Relaxed surfaces of MgPbTeO6 (P321)

Miller indices refer to the conventional cell with roughly a = 8.8 Å, c = 4.8 Å. A slab's termination, or an adsorbate's site, needn't be the most stable one. Unless it was free, the lattice is the bulk crystal's, which may come from another functional.

A (0001) slab (6 Mg, 36 O, 6 Pb and 6 Te atoms), relaxed in r2SCAN with the first 18 atoms held:
54
Lattice="8.9128 0 0 -4.4564 7.7187 0 0 0 23.7898" pbc="T T F"
Te 0 0 9.551
Mg 5.63 0 9.551
Mg 1.642 2.843 9.551
Mg -2.815 4.875 9.551
O 0.168 1.601 10.595
O -3.154 6.773 10.595
O 2.986 7.063 10.595
O -1.293 4.202 10.794
O 1.464 4.498 10.794
O -0.171 6.737 10.794
O 5.787 1.694 10.908
O 3.03 1.86 10.908
O 4.552 4.165 10.908
Pb 2.668 0 11.943
Pb -1.334 2.311 11.943
Te 0 5.146 11.865
Pb 3.122 5.408 11.943
Te 4.456 2.573 12.021
O -1.057 3.976 5.916
O 1.541 4.781 5.923
O -0.45 6.649 5.921
O 5.828 1.742 6.223
O 3.036 1.798 6.23
O 4.493 4.181 6.232
Te 0.004 5.139 6.983
Pb -1.398 2.424 7.272
Te 4.453 2.571 7.277
Pb 3.053 5.298 7.273
Pb -1.66 7.707 7.265
O 0.18 3.569 8.201
O -1.463 5.762 8.179
O 1.271 6.103 8.186
O 7.473 0.637 8.444
O 1.272 0.932 8.44
O 4.321 0.985 8.411
O 5.892 3.247 8.418
O 3.151 3.476 8.414
O 4.617 6.145 8.457
O 0.06 3.597 13.011
O -1.374 5.867 13.007
O 1.314 5.981 13.006
O 4.353 0.988 13.136
O 5.884 3.279 13.134
O 3.133 3.456 13.132
O 1.323 0.818 13.25
O 7.548 0.741 13.256
O 4.487 6.158 13.273
Mg 1.483 2.623 14.012
Mg -2.926 5.127 14.018
Mg 1.449 7.695 14.016
Te 0.002 0.003 14.614
O 0.368 1.668 15.363
O -3.188 6.579 15.362
O 2.834 7.213 15.37

A (0001) slab (6 Mg, 36 O, 6 Pb and 6 Te atoms), relaxed in r2SCAN with the first 20 atoms held:
54
Lattice="8.9128 0 0 -4.4564 7.7187 0 0 0 23.7898" pbc="T T F"
O -1.057 3.976 5.918
O 1.541 4.781 5.925
O -0.45 6.649 5.923
O 5.828 1.742 6.225
O 3.036 1.798 6.232
O 4.493 4.181 6.233
Te 0.004 5.139 6.985
Pb -1.398 2.424 7.274
Te 4.453 2.571 7.279
Pb 3.053 5.298 7.275
Pb -1.66 7.707 7.267
O 0.18 3.569 8.203
O -1.463 5.762 8.181
O 1.271 6.103 8.188
O 7.473 0.637 8.446
O 1.272 0.932 8.442
O 4.321 0.985 8.413
O 5.892 3.247 8.419
O 3.151 3.476 8.416
O 4.617 6.145 8.459
Te 0.001 0.002 9.537
Mg 5.641 0.011 9.573
Mg 1.643 2.831 9.575
Mg 6.086 4.878 9.574
O 0.168 1.618 10.546
O -3.137 6.766 10.547
O 2.971 7.071 10.561
O -1.297 4.191 10.838
O 1.482 4.499 10.839
O -0.173 6.753 10.841
O 5.77 1.699 11.009
O 3.031 1.884 11.019
O 4.565 4.151 11.011
Te 0.005 5.149 11.875
Pb 2.643 0.002 11.975
Pb -1.316 2.289 11.976
Pb 3.143 5.438 11.975
Te 4.459 2.577 12.144
O 0.063 3.599 13.032
O -1.371 5.871 13.028
O 1.321 5.984 13.027
O 4.331 0.982 13.23
O 5.909 3.264 13.229
O 3.143 3.489 13.23
O 7.548 0.71 13.273
O 1.298 0.844 13.263
O 4.527 6.178 13.287
Mg 1.483 2.643 14.053
Mg -2.905 5.128 14.058
Mg 1.442 7.686 14.057
Te 0.006 0.007 14.642
O 0.359 1.675 15.39
O -3.175 6.595 15.389
O 2.843 7.202 15.396

A (0001) slab with H added as an adsorbate (1 H, 6 Mg, 36 O, 6 Pb and 6 Te atoms, net moment 1 μB), relaxed in r2SCAN with the first 20 atoms held:
55
Lattice="8.9128 0 0 -4.4564 7.7187 0 0 0 23.7898" pbc="T T F"
O -1.057 3.976 5.918
O 1.541 4.781 5.925
O -0.45 6.649 5.923
O 5.828 1.742 6.225
O 3.036 1.798 6.232
O 4.493 4.181 6.233
Te 0.004 5.139 6.985
Pb -1.398 2.424 7.274
Te 4.453 2.571 7.279
Pb 3.053 5.298 7.275
Pb -1.66 7.707 7.267
O 0.18 3.569 8.203
O -1.463 5.762 8.181
O 1.271 6.103 8.188
O 7.473 0.637 8.446
O 1.272 0.932 8.442
O 4.321 0.985 8.413
O 5.892 3.247 8.419
O 3.151 3.476 8.416
O 4.617 6.145 8.459
Te -4.453 7.717 9.516
Mg 1.626 2.887 9.561
Mg -2.799 4.894 9.565
Mg 1.147 7.696 9.572
O 0.258 1.621 10.509
O -3.177 6.755 10.573
O 2.962 7.178 10.628
O -1.35 4.266 10.881
O 1.424 4.561 10.895
O -0.221 6.842 10.916
O 2.972 1.945 11.082
O 5.701 1.777 11.167
O 4.601 4.218 11.22
Pb -1.214 2.229 11.899
Te -0.078 5.225 11.929
Pb 2.49 0.071 12.033
Pb 3.072 5.504 12.027
Te 4.352 2.607 12.239
O -0.039 3.7 13.1
O -1.465 5.968 13.094
O 1.248 6.042 13.098
O 1.08 0.992 13.273
O 3.054 3.549 13.307
O 4.233 1.062 13.373
O 4.373 6.352 13.387
O 7.314 1.037 13.594
O 5.772 3.408 13.577
H 6.184 2.685 14.085
Mg 1.373 2.763 14.135
Mg -3.012 5.367 14.168
Mg 1.316 7.674 14.178
Te 8.779 0.178 14.768
O 0.297 1.822 15.526
O -3.264 6.799 15.482
O 2.739 7.286 15.545

A (0001) slab with H added as an adsorbate (1 H, 6 Mg, 36 O, 6 Pb and 6 Te atoms, net moment 1 μB), relaxed in r2SCAN with the first 20 atoms held:
55
Lattice="8.9128 0 0 -4.4564 7.7187 0 0 0 23.7898" pbc="T T F"
O -1.057 3.976 5.918
O 1.541 4.781 5.925
O -0.45 6.649 5.923
O 5.828 1.742 6.225
O 3.036 1.798 6.232
O 4.493 4.181 6.233
Te 0.004 5.139 6.985
Pb -1.398 2.424 7.274
Te 4.453 2.571 7.279
Pb 3.053 5.298 7.275
Pb -1.66 7.707 7.267
O 0.18 3.569 8.203
O -1.463 5.762 8.181
O 1.271 6.103 8.188
O 7.473 0.637 8.446
O 1.272 0.932 8.442
O 4.321 0.985 8.413
O 5.892 3.247 8.419
O 3.151 3.476 8.416
O 4.617 6.145 8.459
Te 0.006 0.001 9.531
Mg -2.834 4.914 9.543
Mg 5.598 0.004 9.597
Mg 1.642 2.858 9.576
O 0.266 1.601 10.524
O -3.164 6.755 10.572
O 2.972 7.148 10.631
O -1.353 4.34 10.821
O 1.415 4.541 10.867
O -0.205 6.822 10.904
O 5.59 1.677 11.06
O 2.929 1.935 11.121
O 4.511 4.162 11.087
Pb 7.547 2.311 11.766
Te -0.061 5.206 11.916
Pb 2.554 0.047 12.012
Pb 3.08 5.437 11.987
Te 4.382 2.593 12.257
O -0.035 3.674 13.074
O -1.439 5.943 13.077
O 1.289 6.042 13.058
O 1.15 0.84 13.335
O 4.229 0.997 13.348
O 5.793 3.309 13.328
O 3.039 3.527 13.299
O 4.394 6.278 13.362
O 7.345 1.097 13.66
Mg 5.921 5.16 14.043
Mg 1.362 2.671 14.072
Mg 1.329 7.641 14.182
H 7.265 1.859 14.262
Te -4.441 7.692 14.805
O 0.348 1.659 15.533
O -3.179 6.534 15.489
O 2.821 7.18 15.506

A (0001) slab with H added as an adsorbate (1 H, 6 Mg, 36 O, 6 Pb and 6 Te atoms, net moment 1 μB), relaxed in r2SCAN with the first 16 atoms held:
55
Lattice="8.9128 0 0 -4.4564 7.7187 0 0 0 23.7898" pbc="T T F"
O 0.368 1.668 5.925
O -3.188 6.579 5.926
O 2.834 7.213 5.918
Te 0.002 0.003 6.674
Mg 1.483 2.623 7.275
Mg -2.926 5.127 7.27
Mg 1.449 7.695 7.272
O 7.548 0.741 8.032
O 1.323 0.818 8.038
O 4.487 6.158 8.015
O 4.353 0.988 8.152
O 5.884 3.279 8.154
O 3.133 3.456 8.156
O 0.06 3.597 8.277
O -1.374 5.867 8.28
O 1.314 5.981 8.282
Te 4.459 2.577 9.242
Pb 2.658 0.007 9.353
Pb -1.311 2.283 9.372
Te -0.004 5.142 9.43
Pb 3.127 5.43 9.358
O 5.782 1.709 10.372
O 3.028 1.881 10.356
O 4.539 4.156 10.366
O -1.307 4.189 10.476
O 1.468 4.5 10.483
O -0.175 6.739 10.474
O 0.172 1.617 10.817
O -3.121 6.78 10.765
O 2.976 7.081 10.753
Mg 6.042 4.867 11.731
Mg 1.673 2.883 11.812
Te -4.446 7.702 11.797
Mg 1.172 7.658 11.761
O 4.239 0.973 12.824
O 4.645 6.102 12.818
O 7.454 0.585 12.903
O 1.251 0.919 12.953
O 5.824 3.281 12.96
O 0.13 3.51 13.081
O 3.134 3.603 13.077
O -1.505 5.686 13.118
O 1.197 6.062 13.134
Pb 7.469 2.375 14.038
Te 4.385 2.508 13.995
Pb -1.682 7.624 14.026
Te -0.01 5.073 14.28
Pb 3.068 5.606 14.307
O 5.766 1.622 15.015
O 3.035 1.719 15.096
O 4.548 4.009 15.317
O -1.083 3.915 15.382
O 1.469 4.651 15.406
O -0.502 6.564 15.383
H 4.308 3.667 16.19

A (0001) slab (6 Mg, 36 O, 6 Pb and 6 Te atoms), relaxed in r2SCAN with the first 16 atoms held:
54
Lattice="8.9128 0 0 -4.4564 7.7187 0 0 0 23.7898" pbc="T T F"
O 0.368 1.668 5.925
O -3.188 6.579 5.926
O 2.834 7.213 5.918
Te 0.002 0.003 6.674
Mg 1.483 2.623 7.275
Mg -2.926 5.127 7.27
Mg 1.449 7.695 7.272
O 7.548 0.741 8.032
O 1.323 0.818 8.038
O 4.487 6.158 8.015
O 4.353 0.988 8.152
O 5.884 3.279 8.154
O 3.133 3.456 8.156
O 0.06 3.597 8.277
O -1.374 5.867 8.28
O 1.314 5.981 8.282
Te 4.456 2.573 9.24
Pb -1.32 2.292 9.362
Te 0 5.146 9.431
Pb 3.132 5.429 9.362
Pb -1.81 7.715 9.362
O 3.025 1.865 10.349
O 5.782 1.698 10.358
O 4.551 4.158 10.356
O -1.298 4.194 10.479
O 1.47 4.496 10.479
O -0.173 6.743 10.477
O 0.159 1.61 10.801
O -3.137 6.773 10.802
O 2.976 7.064 10.782
Mg 5.643 0 11.754
Mg 1.63 2.826 11.751
Mg 6.084 4.88 11.754
Te 4.453 7.716 11.822
O 7.462 0.627 12.916
O 1.258 0.934 12.933
O 4.313 0.978 12.884
O 5.893 3.238 12.881
O 3.146 3.471 12.882
O 4.615 6.139 12.903
O 0.178 3.568 13.115
O -1.464 5.755 13.133
O 1.265 6.097 13.128
Te 4.45 2.564 14.02
Pb 3.038 5.28 14.048
Pb -1.402 2.427 14.052
Pb -1.655 7.7 14.057
Te -0.003 5.135 14.33
O 5.818 1.737 15.081
O 3.04 1.798 15.076
O 4.49 4.168 15.072
O -1.066 3.978 15.403
O 1.529 4.778 15.399
O -0.456 6.64 15.401
